Relaxed surfaces of Pd6B (C2/c)

Miller indices refer to the conventional cell with roughly a = 4.9 Å, b = 8.5 Å, c = 9.5 Å, beta = 99.7°. A slab's termination, or an adsorbate's site, needn't be the most stable one. Unless it was free, the lattice is the bulk crystal's, which may come from another functional.

A (001) slab (2 B and 12 Pd atoms), relaxed in r2SCAN:
14
Lattice="4.9313 0 0 -2.4552 4.2766 0 0 0 21.3118" pbc="T T F"
Pd 4.071 0.019 7.152
Pd 1.609 1.364 7.155
Pd -0.788 2.829 7.16
B 2.45 2.83 8.311
Pd 0.822 0.011 9.518
Pd 3.292 1.373 9.519
Pd 0.781 2.831 9.522
Pd 2.444 0.017 11.793
Pd -0.017 1.379 11.794
Pd 2.5 2.836 11.79
B 0.832 2.837 13.001
Pd 4.127 0.027 14.157
Pd 1.665 1.372 14.16
Pd -0.862 2.838 14.152

A (001) slab with H added as an adsorbate (6 B, 1 H and 36 Pd atoms), relaxed in r2SCAN with the first 21 atoms held:
43
Lattice="-7.3864 4.2766 0 -0.0209 -8.5532 0 0 0 21.3118" pbc="T T F"
Pd -0.809 -5.724 5.91
Pd -3.336 -4.258 5.902
Pd -5.798 -2.913 5.905
Pd -0.867 -2.913 5.905
Pd -3.264 -1.447 5.91
Pd -5.791 0.019 5.902
Pd -0.86 0.019 5.902
Pd -3.322 1.364 5.905
Pd -5.719 2.829 5.91
B -2.503 -5.723 7.061
B -4.958 -1.447 7.061
B -0.026 -1.447 7.061
Pd -1.66 -7.18 8.269
Pd -4.171 -5.722 8.272
Pd -6.585 -4.265 8.268
Pd -1.654 -4.265 8.268
Pd -4.115 -2.904 8.269
Pd -6.626 -1.446 8.272
Pd -1.695 -1.446 8.272
Pd -4.109 0.011 8.268
Pd -6.571 1.373 8.269
Pd -2.456 -5.717 10.546
Pd -0.032 -4.267 10.547
Pd -2.49 -2.9 10.549
Pd -4.897 -1.448 10.543
Pd -2.49 0.027 10.544
Pd -4.957 1.368 10.546
Pd -0.034 -7.175 10.559
Pd -4.962 -4.269 10.557
Pd -7.369 2.834 10.556
B -4.123 -5.746 11.744
B -6.554 -1.433 11.744
B -1.669 -1.428 11.742
Pd -0.884 -5.76 12.925
Pd -3.32 -4.235 12.931
Pd -5.761 -2.902 12.929
Pd -0.778 -2.884 12.932
Pd -3.34 -1.435 12.917
Pd -5.733 0.018 12.922
Pd -0.808 0.007 12.926
Pd -3.276 1.365 12.926
Pd -5.781 2.842 12.922
H -1.659 -4.294 13.628

A (001) slab with H added as an adsorbate (6 B, 1 H and 36 Pd atoms), relaxed in r2SCAN with the first 21 atoms held:
43
Lattice="-7.3864 4.2766 0 -0.0209 -8.5532 0 0 0 21.3118" pbc="T T F"
Pd -0.809 -5.724 5.91
Pd -3.336 -4.258 5.902
Pd -5.798 -2.913 5.905
Pd -0.867 -2.913 5.905
Pd -3.264 -1.447 5.91
Pd -5.791 0.019 5.902
Pd -0.86 0.019 5.902
Pd -3.322 1.364 5.905
Pd -5.719 2.829 5.91
B -2.503 -5.723 7.061
B -4.958 -1.447 7.061
B -0.026 -1.447 7.061
Pd -1.66 -7.18 8.269
Pd -4.171 -5.722 8.272
Pd -6.585 -4.265 8.268
Pd -1.654 -4.265 8.268
Pd -4.115 -2.904 8.269
Pd -6.626 -1.446 8.272
Pd -1.695 -1.446 8.272
Pd -4.109 0.011 8.268
Pd -6.571 1.373 8.269
Pd -0.043 -7.18 10.548
Pd -4.963 -4.261 10.547
Pd -0.026 -4.27 10.547
Pd -4.903 -1.437 10.547
Pd -2.496 0.033 10.541
Pd -2.447 -5.715 10.556
Pd -2.494 -2.891 10.552
Pd -4.953 1.375 10.557
Pd -7.369 2.837 10.552
B -6.566 -1.465 11.735
B -1.665 -1.408 11.742
B -4.122 -5.718 11.757
Pd -3.284 -4.26 12.919
Pd -5.74 -2.919 12.917
Pd -0.823 -2.892 12.922
Pd -3.347 -1.435 12.909
Pd -0.809 0.032 12.917
Pd -3.27 1.37 12.924
Pd -5.788 2.83 12.915
Pd -0.851 -5.703 12.974
Pd -5.769 0 12.979
H -7.329 -0.15 13.803

A (001) slab with O added as an adsorbate (6 B, 1 O and 36 Pd atoms), relaxed in r2SCAN with the first 21 atoms held:
43
Lattice="-7.3864 4.2766 0 -0.0209 -8.5532 0 0 0 21.3118" pbc="T T F"
Pd -0.809 -5.724 5.91
Pd -3.336 -4.258 5.902
Pd -5.798 -2.913 5.905
Pd -0.867 -2.913 5.905
Pd -3.264 -1.447 5.91
Pd -5.791 0.019 5.902
Pd -0.86 0.019 5.902
Pd -3.322 1.364 5.905
Pd -5.719 2.829 5.91
B -2.503 -5.723 7.061
B -4.958 -1.447 7.061
B -0.026 -1.447 7.061
Pd -1.66 -7.18 8.269
Pd -4.171 -5.722 8.272
Pd -6.585 -4.265 8.268
Pd -1.654 -4.265 8.268
Pd -4.115 -2.904 8.269
Pd -6.626 -1.446 8.272
Pd -1.695 -1.446 8.272
Pd -4.109 0.011 8.268
Pd -6.571 1.373 8.269
Pd -2.452 -5.716 10.546
Pd -0.023 -4.27 10.543
Pd -2.487 -2.896 10.545
Pd -4.894 -1.449 10.536
Pd -2.486 0.027 10.536
Pd -4.952 1.372 10.54
Pd -0.04 -7.18 10.568
Pd -4.957 -4.262 10.568
Pd -7.361 2.823 10.567
B -4.117 -5.75 11.742
B -6.545 -1.434 11.739
B -1.674 -1.422 11.739
Pd -0.86 -5.775 12.948
Pd -5.755 -2.906 12.92
Pd -3.345 -1.442 12.91
Pd -5.723 0.023 12.91
Pd -0.802 0.008 12.917
Pd -3.263 1.358 12.915
Pd -5.778 2.839 12.914
Pd -3.338 -4.246 12.96
Pd -0.764 -2.861 12.95
O -1.645 -4.285 14.059

A (001) slab with O added as an adsorbate (6 B, 1 O and 36 Pd atoms), relaxed in r2SCAN with the first 21 atoms held:
43
Lattice="-7.3864 4.2766 0 -0.0209 -8.5532 0 0 0 21.3118" pbc="T T F"
Pd -0.809 -5.724 5.91
Pd -3.336 -4.258 5.902
Pd -5.798 -2.913 5.905
Pd -0.867 -2.913 5.905
Pd -3.264 -1.447 5.91
Pd -5.791 0.019 5.902
Pd -0.86 0.019 5.902
Pd -3.322 1.364 5.905
Pd -5.719 2.829 5.91
B -2.503 -5.723 7.061
B -4.958 -1.447 7.061
B -0.026 -1.447 7.061
Pd -1.66 -7.18 8.269
Pd -4.171 -5.722 8.272
Pd -6.585 -4.265 8.268
Pd -1.654 -4.265 8.268
Pd -4.115 -2.904 8.269
Pd -6.626 -1.446 8.272
Pd -1.695 -1.446 8.272
Pd -4.109 0.011 8.268
Pd -6.571 1.373 8.269
Pd -0.042 -7.18 10.546
Pd -4.955 -4.267 10.54
Pd -0.015 -4.285 10.549
Pd -2.484 -2.892 10.543
Pd -4.897 -1.435 10.544
Pd -2.501 0.047 10.521
Pd -7.367 2.832 10.543
Pd -2.43 -5.713 10.568
Pd -4.959 1.367 10.571
B -6.561 -1.469 11.714
B -1.686 -1.367 11.723
B -4.113 -5.722 11.755
Pd -3.278 -4.265 12.917
Pd -5.729 -2.928 12.897
Pd -0.823 -2.86 12.881
Pd -3.358 -1.419 12.891
Pd -0.81 0.054 12.894
Pd -3.269 1.373 12.923
Pd -5.772 2.832 12.915
Pd -0.819 -5.743 13.06
Pd -5.743 -0.052 13.065
O -0.049 -4.237 14.183
